Relaxed structures from a DFT study of a Si dangling bond (backed by three Si) near the interface of HfO2 on Si(001)

They can include metastable forms and reference structures, such as a clean host or a free molecule. Learned potentials proposed many of the starting structures, and made any amorphous part.

A reaction's end (H4Hf39O90Si104), relaxed in r2SCAN:
237
Lattice="10.8885 0 0 0 10.8885 0 -0.3885 -0.5417 31.6355" pbc="T T T"
O 1.315 9.316 0.159
O 1.153 4.111 0.276
Si 7.622 8.309 0.348
Si 7.427 3.091 0.375
Si 0.148 10.45 0.381
Si 5.353 10.643 0.39
Si 2.37 3.042 0.521
Si 10.825 5.151 0.649
Si 5.836 4.899 0.669
Si 2.38 8.19 0.683
Si 6.721 1.271 1.625
Si 1.204 1.288 1.663
Si 9.315 9.425 1.657
Si 9.191 3.946 1.801
Si 3.938 4.117 1.88
Si 6.673 6.733 1.866
Si 3.914 9.482 1.876
Si 1.116 6.714 1.956
H 5.564 1.5 2.719
Si 10.666 2.598 3.082
Si 8.033 10.824 3.084
Si 2.526 0.004 3.162
Si 8.056 5.43 3.235
Si 5.271 8.086 3.199
Si 10.616 8.126 3.184
Si 2.557 5.426 3.27
Si 5.03 2.826 3.455
Si 9.348 1.286 4.516
Si 1.136 3.998 4.498
Si 1.138 9.504 4.508
Si 6.636 9.502 4.492
Si 6.66 4.074 4.589
Si 3.896 6.787 4.609
Si 9.353 6.78 4.625
Si 3.782 1.296 4.682
Si 5.272 -0.053 5.907
Si 10.68 -0.054 5.912
Si 7.998 2.652 5.904
Si 10.73 5.39 5.911
Si 2.502 8.152 5.908
Si 7.963 8.157 5.917
Si 2.444 2.7 5.974
Si 5.247 5.406 5.952
Si 1.118 1.311 7.304
Si 6.62 1.312 7.284
Si 3.872 4.042 7.307
Si 9.351 4.037 7.258
Si 1.183 6.758 7.293
Si 6.617 6.79 7.28
Si 3.89 9.488 7.263
Si 9.328 9.485 7.298
Si 2.533 -0.034 8.614
Si 5.253 2.674 8.649
Si 7.996 5.417 8.602
Si 5.236 8.126 8.636
Si 10.693 8.117 8.649
Si 7.973 -0.043 8.668
Si 10.681 2.692 8.655
Si 2.537 5.413 8.682
Si 3.869 1.31 10.004
Si 9.336 1.338 10.016
Si 1.162 4.035 10.032
Si 6.638 4.074 9.965
Si 9.338 6.744 10.014
Si 3.917 6.769 10.034
Si 1.194 9.489 9.98
Si 6.584 9.479 10.016
Si 10.743 -0.017 11.333
Si 7.995 2.744 11.341
Si 5.212 -0.044 11.376
Si 2.529 2.668 11.391
Si 5.291 5.391 11.372
Si 10.706 5.403 11.401
Si 2.546 8.145 11.362
Si 7.932 8.079 11.355
Si 6.566 1.42 12.625
Si 9.341 9.485 12.583
Si 3.924 4.026 12.722
Si 1.227 6.764 12.723
Si 1.181 1.315 12.79
Si 9.35 4.052 12.789
Si 6.612 6.721 12.803
Si 3.869 9.478 12.787
Si 7.978 0.041 13.806
Si 10.679 8.143 13.958
Si 5.261 2.691 14.132
Si 2.637 5.41 14.092
Si 5.21 8.08 14.14
Si 2.533 -0.036 14.191
Si -0.137 2.721 14.165
Si 7.987 5.365 14.204
Si 6.677 9.588 15.151
Si 9.234 1.313 15.302
Si 9.461 6.76 15.414
Si 1.112 9.413 15.43
Si 1.304 4.087 15.512
Si 3.956 1.298 15.562
Si 6.588 4.018 15.606
Si 3.915 6.719 15.637
Si 8.11 8.341 16.437
Si 10.324 10.599 16.562
Si 5.549 -0.018 16.749
Si 0.334 5.86 16.719
Si 1.978 7.614 16.661
Si 7.678 2.29 16.788
Si 2.907 2.958 16.886
Si 5.139 5.202 17.106
O 9.177 9.484 17.199
O 6.632 1.106 17.325
O 6.973 7.65 17.327
O 4.025 4.016 17.56
O 10.59 0.423 18.022
H 8.381 2.835 17.976
O 5.001 9.89 17.959
H 2.165 8.042 18.065
O -0.014 5.411 18.229
O 2.342 2.314 18.274
O 5.729 5.756 18.531
Hf 5.978 8.003 19.041
Hf 9.232 10.233 19.316
O 7.724 8.982 19.402
Hf 1.001 1.4 19.469
O 1.68 10.297 19.543
O 3.915 7.895 19.58
Hf 3.685 10.008 19.711
O 10.581 2.842 19.785
O 8.585 6.151 19.846
O 8.093 0.906 19.881
O 4.342 1.069 19.927
O 5.988 3.019 20.031
Hf 10.123 4.862 19.98
Hf 3.955 3.175 20.218
O 10.122 8.747 20.311
O 2.496 4.566 20.485
Hf 6.842 4.958 20.45
O 5.502 9.732 20.62
O 8.516 3.78 20.667
O 6.525 7.127 20.744
O 10.494 0.381 20.788
Hf 6.258 0.901 20.777
O 2.099 1.979 21.068
O 4.83 5.064 21.059
Hf 3.354 6.626 21.146
Hf 8.39 7.855 21.175
Hf 9.221 2.012 21.391
O 0.364 5.288 21.548
Hf 0.871 9.588 21.484
O 1.538 7.656 21.578
O 2.965 10.078 21.638
O 7.647 9.905 21.881
O 7.323 1.945 22.189
O 4.065 2.886 22.244
Hf 1.678 3.822 22.289
O 4.437 7.681 22.335
O 9.16 6.364 22.416
O 6.921 4.952 22.497
O 5.258 0.474 22.645
O -0.209 2.836 22.561
Hf 3.213 0.875 22.755
Hf 5.715 9.13 22.765
O 3.054 5.443 22.937
O 10.212 8.753 22.861
Hf 0.184 6.78 23.005
Hf 5.036 4.539 23.23
O 7.435 7.974 23.243
O 1.1 -0.224 23.262
O 9.241 0.784 23.403
O 2.057 2.277 23.685
Hf 8.642 9.769 23.721
Hf 7.864 6.019 24.022
Hf 0.229 1.496 24.098
Hf 6.813 1.501 24.108
O 0.886 5.055 24.064
O 1.664 7.747 24.344
O 6.006 3.257 24.403
O 6.706 10.369 24.428
O 3.333 -0.228 24.502
O 5.756 6.006 24.513
O 9.962 6.67 24.84
O 4.994 8.618 24.761
Hf 2.641 6.009 24.958
O 3.697 4.26 25.104
O 8.576 4.434 25.224
Hf 1.691 9.595 25.271
O 0.279 2.878 25.548
O 5.165 1.35 25.613
O 8.891 9.634 25.71
O 0.757 0.418 25.799
O 8.022 1.53 25.776
Hf 10.55 4.823 25.777
O 7.683 7.064 25.837
Hf 4.806 10.295 25.927
Hf 5.703 7.272 26.091
Hf 4.418 3.01 26.423
O 3.687 6.869 26.479
O 1.443 5.686 26.558
Hf 9.44 7.788 26.572
O 0.382 8.725 26.729
O 3.076 9.525 26.794
Hf 7.841 3.3 26.864
O 5.982 4.188 26.909
O 6.259 9.201 27.057
Hf 8.05 -0.132 27.333
O 2.545 2.705 27.348
Hf 0.515 1.844 27.369
O 9.816 3.406 27.369
O 9.927 6.014 27.517
O 9.859 0.513 27.866
O 4.557 0.331 27.98
O 7.16 1.706 28.048
Hf 2.396 6.706 28.13
O 6.146 6.727 28.097
O 8.942 8.914 28.215
O 1.47 0.244 28.56
O 3.721 5.288 28.634
Hf -0.021 9.729 28.682
O 4.776 2.955 28.782
O 7.865 4.345 28.752
Hf 3.171 9.98 28.831
Hf 5.897 4.893 28.898
Hf 10.141 4.654 29.026
O 1.669 8.49 29.013
O 0.576 3.002 29.096
O 6.966 -0.462 29.209
Hf 2.554 3.639 29.154
O 1.257 5.395 29.195
O 4.365 8.401 29.192
Hf 6.352 8.469 29.164
Hf 5.743 1.203 29.342
O 7.491 7.309 30.456
O 10.222 10.238 30.506
O 4.406 -0.088 30.632
O 2.785 2.433 30.749
O 5.287 4.932 30.799
O 9.791 5.151 30.912
H 2.666 6.979 31.173
O 6.05 8.926 31.541

A reaction's end (H4Hf39O90Si104), relaxed in HSE06:
237
Lattice="10.8885 0 0 0 10.8885 0 -0.3885 -0.5417 31.6355" pbc="T T T"
O 1.341 9.355 0.187
O 1.19 4.141 0.306
Si 7.642 8.395 0.401
Si 0.17 10.482 0.408
Si 5.376 10.724 0.449
Si 2.408 3.074 0.559
Si 5.838 4.972 0.739
Si 10.872 5.188 0.662
Si 2.399 8.227 0.715
Si 7.451 3.183 0.772
Si 1.237 1.316 1.692
Si 9.334 9.483 1.705
Si 6.542 1.341 1.873
Si 9.31 4.034 1.944
Si 3.981 4.106 1.939
Si 6.698 6.8 1.905
Si 3.937 9.512 1.895
Si 1.142 6.747 1.981
Si 8.023 -0.018 3.125
Si 2.554 0.021 3.188
Si 10.73 2.604 3.157
Si 5.286 8.128 3.238
Si 10.63 8.154 3.21
Si 5.219 2.662 3.298
Si 2.591 5.444 3.281
Si 8.053 5.478 3.304
Si 1.196 4.016 4.537
Si 1.16 9.524 4.525
Si 6.671 9.517 4.535
Si 3.876 1.319 4.639
Si 9.36 1.305 4.552
Si 6.631 4.067 4.58
Si 3.915 6.808 4.63
Si 9.384 6.808 4.664
Si 5.294 -0.042 5.922
Si 10.702 -0.038 5.929
Si 8.006 2.69 5.909
Si 10.761 5.399 5.93
Si 2.519 8.169 5.923
Si 2.526 2.697 5.96
Si 5.271 5.417 5.956
Si 7.988 8.17 5.952
Si 1.164 1.331 7.292
Si 6.642 1.331 7.289
Si 3.903 4.056 7.316
Si 9.37 4.052 7.267
Si 1.204 6.774 7.307
Si 6.634 6.796 7.292
Si 3.911 9.501 7.274
Si 9.353 9.505 7.319
Si 2.551 -0.024 8.617
Si 10.71 2.7 8.645
Si 8.014 5.426 8.61
Si 5.253 8.135 8.641
Si 7.989 -0.025 8.674
Si 5.276 2.685 8.656
Si 2.557 5.419 8.685
Si 10.711 8.127 8.66
Si 3.886 1.32 10.002
Si 9.361 1.351 10.01
Si 1.177 4.043 10.029
Si 6.658 4.082 9.969
Si 3.933 6.777 10.034
Si 9.352 6.753 10.017
Si 1.212 9.5 9.982
Si 6.598 9.49 10.015
Si -0.134 -0.01 11.329
Si 8.015 2.75 11.338
Si 7.941 8.086 11.349
Si 5.223 -0.038 11.372
Si 2.539 2.672 11.383
Si 5.303 5.395 11.368
Si 10.718 5.407 11.397
Si 2.559 8.15 11.358
Si 6.578 1.426 12.614
Si 9.349 9.491 12.573
Si 3.932 4.028 12.709
Si 1.238 6.768 12.714
Si 1.19 1.32 12.781
Si 9.362 4.057 12.784
Si 6.621 6.727 12.794
Si 3.878 9.483 12.78
Si 7.982 0.04 13.793
Si 10.683 8.144 13.942
Si 5.266 2.693 14.115
Si 2.641 5.408 14.077
Si 5.214 8.08 14.127
Si 2.537 -0.034 14.179
Si -0.13 2.722 14.154
Si 7.992 5.369 14.191
Si 6.675 9.591 15.138
Si 9.237 1.313 15.283
Si 9.463 6.766 15.396
Si 1.112 9.413 15.412
Si 3.959 1.302 15.544
Si 1.307 4.089 15.497
Si 6.587 4.023 15.585
Si 3.917 6.713 15.614
Si 8.108 8.344 16.419
Si 10.32 10.595 16.547
Si 1.978 7.608 16.63
Si 5.545 -0.014 16.733
Si 0.33 5.86 16.698
Si 7.675 2.29 16.754
Si 2.907 2.959 16.87
Si 5.136 5.2 17.088
O 9.173 9.485 17.188
O 6.63 1.109 17.294
O 6.975 7.664 17.32
O 4.024 4.014 17.54
H 8.373 2.83 17.945
O 10.586 0.416 18.009
H 2.178 8.035 18.032
O 4.996 9.906 17.954
O -0.032 5.413 18.205
O 2.338 2.312 18.255
O 5.724 5.755 18.512
Hf 5.974 8 19.028
Hf 9.225 10.228 19.3
Hf 0.996 1.397 19.448
O 7.72 8.974 19.407
O 1.675 10.3 19.534
O 3.908 7.899 19.572
Hf 3.68 10.007 19.704
O 10.573 2.836 19.778
O 8.082 0.889 19.886
O 4.33 1.069 19.943
O 8.581 6.144 19.855
O 5.971 3.013 20.049
Hf 10.115 4.854 19.956
Hf 3.942 3.175 20.221
O 10.109 8.75 20.305
O 2.486 4.569 20.488
Hf 6.831 4.954 20.452
O 8.507 3.773 20.647
O 5.491 9.733 20.617
O 6.518 7.119 20.73
O 10.488 0.379 20.767
Hf 6.245 0.898 20.78
O 2.09 1.985 21.053
O 4.816 5.062 21.056
Hf 3.34 6.623 21.136
Hf 8.379 7.848 21.167
Hf 9.212 2.008 21.373
O 0.341 5.279 21.537
Hf 0.855 9.583 21.471
O 1.519 7.65 21.575
O 2.944 10.079 21.627
O 7.62 9.892 21.89
O 7.319 1.932 22.191
O 4.038 2.891 22.245
Hf 1.659 3.817 22.282
O 4.423 7.677 22.323
O 9.14 6.361 22.422
O 6.902 4.944 22.499
O 5.241 0.475 22.644
O -0.222 2.824 22.552
Hf 3.193 0.871 22.739
Hf 5.701 9.118 22.755
O 3.038 5.448 22.931
O 10.191 8.744 22.85
Hf 0.16 6.772 22.997
Hf 5.016 4.54 23.226
O 7.417 7.965 23.241
O 1.083 -0.237 23.257
O 9.238 0.764 23.396
O 2.037 2.263 23.67
Hf 8.621 9.759 23.714
Hf 7.842 6.013 24.022
Hf 0.212 1.485 24.085
Hf 6.775 1.493 24.1
O 0.869 5.052 24.058
O 1.636 7.737 24.345
O 5.965 3.246 24.408
O 6.678 10.361 24.424
O 3.312 -0.251 24.489
O 5.742 5.995 24.519
O 9.938 6.655 24.841
O 4.981 8.591 24.759
Hf 2.617 6.003 24.947
O 3.67 4.257 25.086
O 8.553 4.422 25.224
Hf 1.666 9.587 25.261
O 0.255 2.862 25.542
O 5.133 1.335 25.604
O 8.865 9.614 25.704
O 0.74 0.409 25.789
O 7.989 1.516 25.767
Hf 10.522 4.806 25.77
O 7.661 7.048 25.844
Hf 4.793 10.273 25.895
Hf 5.687 7.257 26.105
Hf 4.394 3.006 26.394
O 1.42 5.665 26.546
O 3.667 6.834 26.49
Hf 9.423 7.775 26.569
O 0.354 8.723 26.727
O 3.065 9.496 26.781
Hf 7.815 3.288 26.863
O 5.952 4.176 26.91
O 6.235 9.191 27.052
Hf 8.03 -0.135 27.315
O 2.529 2.696 27.345
Hf 0.499 1.828 27.359
O 9.794 3.39 27.361
O 9.91 5.994 27.513
O 4.517 0.311 27.949
O 9.841 0.496 27.863
O 7.127 1.696 28.034
Hf 2.346 6.657 28.118
O 6.123 6.728 28.123
O 8.919 8.904 28.212
O 1.45 0.218 28.55
O 7.839 4.324 28.744
O 3.691 5.279 28.682
Hf -0.054 9.724 28.691
O 4.75 2.941 28.779
Hf 3.136 9.927 28.796
Hf 5.865 4.879 28.893
Hf 10.11 4.627 29.024
O 1.659 8.456 28.986
O 0.55 2.976 29.087
O 6.955 -0.451 29.185
Hf 2.524 3.613 29.164
O 1.221 5.359 29.185
Hf 6.374 8.479 29.181
Hf 5.658 1.157 29.281
O 4.397 8.458 29.261
O 7.489 7.375 30.512
O 10.236 10.236 30.524
O 4.465 -0.011 30.671
O 2.773 2.438 30.762
O 5.382 4.843 30.813
H 7.278 2.297 30.931
O 9.792 5.108 30.92
H 2.661 7.009 31.196
O 6.101 9.034 31.614

A reaction's end (H4Hf39O90Si104), relaxed in HSE06:
237
Lattice="10.8885 0 0 0 10.8885 0 -0.3885 -0.5417 31.6355" pbc="T T T"
O 1.304 9.318 0.187
Si 7.349 3.053 0.371
O 1.086 4.07 0.378
Si 7.604 8.365 0.405
Si 0.143 10.459 0.394
Si 5.373 10.731 0.462
Si 2.383 3.054 0.576
Si 0.187 5.382 0.562
Si 5.828 4.911 0.687
Si 2.426 8.256 0.706
H 9.819 4.97 1.434
Si 1.205 1.283 1.68
Si 9.296 9.472 1.69
Si 6.534 1.386 1.848
Si 3.964 4.095 1.931
Si 6.648 6.744 1.89
Si 3.931 9.529 1.907
Si 8.938 3.761 1.963
Si 1.219 6.808 2.043
Si 7.974 -0.024 3.103
Si 10.662 2.575 3.104
Si 2.507 -0.003 3.196
Si 5.251 8.093 3.228
Si 10.574 8.136 3.204
Si 5.169 2.629 3.291
Si 2.585 5.401 3.304
Si 7.934 5.401 3.33
Si 9.313 1.281 4.542
Si 1.124 3.996 4.51
Si 1.112 9.498 4.528
Si 6.632 9.496 4.515
Si 3.826 1.299 4.639
Si 6.534 4.024 4.622
Si 9.334 6.746 4.631
Si 3.885 6.792 4.644
Si 5.253 -0.066 5.912
Si 10.66 -0.055 5.927
Si 2.464 2.677 5.943
Si 7.96 2.663 5.911
Si 10.716 5.376 5.926
Si 7.952 8.138 5.923
Si 2.478 8.15 5.926
Si 5.212 5.398 5.989
Si 1.123 1.311 7.29
Si 6.601 1.301 7.287
Si 3.837 4.031 7.319
Si 9.328 4.027 7.264
Si 1.163 6.75 7.303
Si 6.602 6.779 7.29
Si 3.876 9.482 7.27
Si 9.31 9.475 7.303
Si 2.519 -0.039 8.612
Si 5.234 2.665 8.646
Si 10.672 2.682 8.643
Si 7.982 5.41 8.607
Si 5.222 8.118 8.638
Si 7.952 -0.053 8.668
Si 2.511 5.401 8.691
Si 10.674 8.11 8.653
Si 3.854 1.302 10.001
Si 9.326 1.328 10.004
Si 1.138 4.024 10.032
Si 6.622 4.063 9.96
Si 9.322 6.737 10.015
Si 3.902 6.759 10.029
Si 1.18 9.483 9.975
Si 6.566 9.471 10.015
Si 10.728 -0.025 11.325
Si 7.985 2.734 11.328
Si 7.914 8.071 11.348
Si 5.197 -0.052 11.371
Si 2.511 2.658 11.381
Si 5.276 5.381 11.364
Si 10.688 5.395 11.398
Si 2.533 8.138 11.352
Si 6.556 1.412 12.612
Si 9.326 9.476 12.571
Si 3.908 4.014 12.705
Si 1.215 6.756 12.709
Si 1.166 1.305 12.779
Si 9.334 4.043 12.78
Si 6.597 6.712 12.792
Si 3.855 9.469 12.777
Si 7.966 0.031 13.792
Si 10.665 8.135 13.94
Si -0.15 2.713 14.149
Si 5.249 2.684 14.111
Si 2.623 5.4 14.071
Si 5.197 8.07 14.125
Si 2.519 -0.045 14.176
Si 7.972 5.36 14.189
Si 6.663 9.579 15.137
Si 9.224 1.303 15.283
Si 9.449 6.756 15.395
Si 1.097 9.402 15.41
Si 3.946 1.292 15.538
Si 1.292 4.08 15.49
Si 6.57 4.014 15.582
Si 3.902 6.703 15.61
Si 8.103 8.341 16.421
Si 10.314 10.59 16.55
Si 1.966 7.598 16.629
Si 5.537 -0.021 16.73
Si 0.319 5.85 16.695
Si 7.664 2.285 16.751
Si 2.898 2.952 16.859
Si 5.124 5.195 17.087
O 9.167 9.481 17.188
O 6.619 1.105 17.29
O 6.972 7.66 17.321
O 4.012 4.008 17.531
H 8.362 2.826 17.941
O 10.59 0.406 18.011
H 2.171 8.024 18.032
O 4.994 9.902 17.954
O 2.324 2.298 18.235
O -0.035 5.402 18.203
O 5.713 5.752 18.508
Hf 5.979 8 19.031
Hf 9.233 10.228 19.308
O 7.728 8.973 19.406
Hf 1.006 1.398 19.453
O 1.688 10.302 19.541
O 3.918 7.905 19.579
Hf 3.695 10.015 19.712
O 10.584 2.837 19.784
O 8.096 0.895 19.889
O 4.348 1.075 19.943
O 8.59 6.142 19.857
Hf 10.127 4.856 19.965
O 5.99 3.018 20.053
Hf 3.963 3.18 20.238
O 10.118 8.752 20.314
O 2.508 4.576 20.493
Hf 6.847 4.954 20.46
O 5.507 9.739 20.621
O 8.524 3.776 20.661
O 6.528 7.115 20.727
O 10.501 0.381 20.773
Hf 6.262 0.901 20.787
O 2.109 1.995 21.051
O 4.837 5.065 21.069
Hf 3.364 6.633 21.148
Hf 8.385 7.85 21.169
Hf 9.23 2.009 21.383
O 0.361 5.288 21.539
Hf 0.873 9.591 21.477
O 1.542 7.658 21.578
O 2.962 10.085 21.633
O 7.644 9.898 21.888
O 7.335 1.934 22.2
O 4.064 2.893 22.255
Hf 1.677 3.827 22.284
O 4.444 7.689 22.336
O 9.163 6.374 22.422
O 6.924 4.949 22.507
O -0.203 2.833 22.556
O 5.259 0.477 22.651
Hf 3.21 0.874 22.752
Hf 5.719 9.134 22.773
O 3.062 5.453 22.939
O 10.223 8.758 22.861
Hf 0.185 6.786 22.997
Hf 5.037 4.547 23.238
O 7.437 7.973 23.241
O 1.116 -0.218 23.258
O 9.266 0.773 23.396
O 2.058 2.278 23.672
Hf 8.645 9.77 23.715
Hf 7.869 6.023 24.025
Hf 0.237 1.495 24.09
Hf 6.796 1.5 24.113
O 0.895 5.064 24.058
O 1.664 7.752 24.346
O 5.984 3.254 24.424
O 6.716 10.371 24.422
O 3.345 -0.234 24.502
O 5.77 6.008 24.523
O 9.966 6.666 24.838
O 5.011 8.618 24.775
Hf 2.643 6.019 24.954
O 3.703 4.277 25.102
O 8.585 4.433 25.226
Hf 1.703 9.6 25.271
O 0.289 2.875 25.544
O 5.165 1.343 25.627
O 8.897 9.628 25.707
O 0.768 0.42 25.792
O 8.014 1.53 25.772
Hf 10.557 4.82 25.763
O 7.693 7.062 25.843
Hf 4.811 10.291 25.939
Hf 5.717 7.271 26.106
Hf 4.432 3.022 26.41
O 3.69 6.875 26.48
O 1.451 5.685 26.554
Hf 9.455 7.796 26.564
O 0.392 8.731 26.731
O 3.084 9.538 26.803
Hf 7.85 3.295 26.866
O 5.997 4.181 26.928
O 6.267 9.196 27.064
Hf 8.067 -0.132 27.336
O 2.564 2.702 27.344
Hf 0.535 1.84 27.363
O 9.827 3.404 27.355
O 9.948 6.008 27.505
O 9.879 0.51 27.861
O 4.58 0.318 27.999
O 7.189 1.706 28.057
Hf 2.396 6.697 28.123
O 6.151 6.732 28.119
O 8.965 8.915 28.21
O 1.483 0.245 28.565
O 3.734 5.284 28.628
Hf -0.006 9.731 28.686
O 4.787 2.948 28.797
O 7.893 4.354 28.758
Hf 3.187 9.986 28.84
Hf 5.901 4.89 28.914
Hf 10.135 4.649 28.994
O 1.69 8.487 29.006
O 0.583 3.015 29.077
Hf 2.57 3.637 29.148
O 6.991 -0.46 29.203
O 1.276 5.385 29.2
O 4.387 8.433 29.232
Hf 6.362 8.482 29.182
Hf 5.768 1.2 29.354
O 7.458 7.354 30.515
O 10.239 10.233 30.512
O 4.449 -0.035 30.673
O 2.736 2.481 30.776
O 5.3 4.93 30.807
O 9.875 5.229 30.897
H 2.668 7 31.202
O 6.071 9.012 31.628
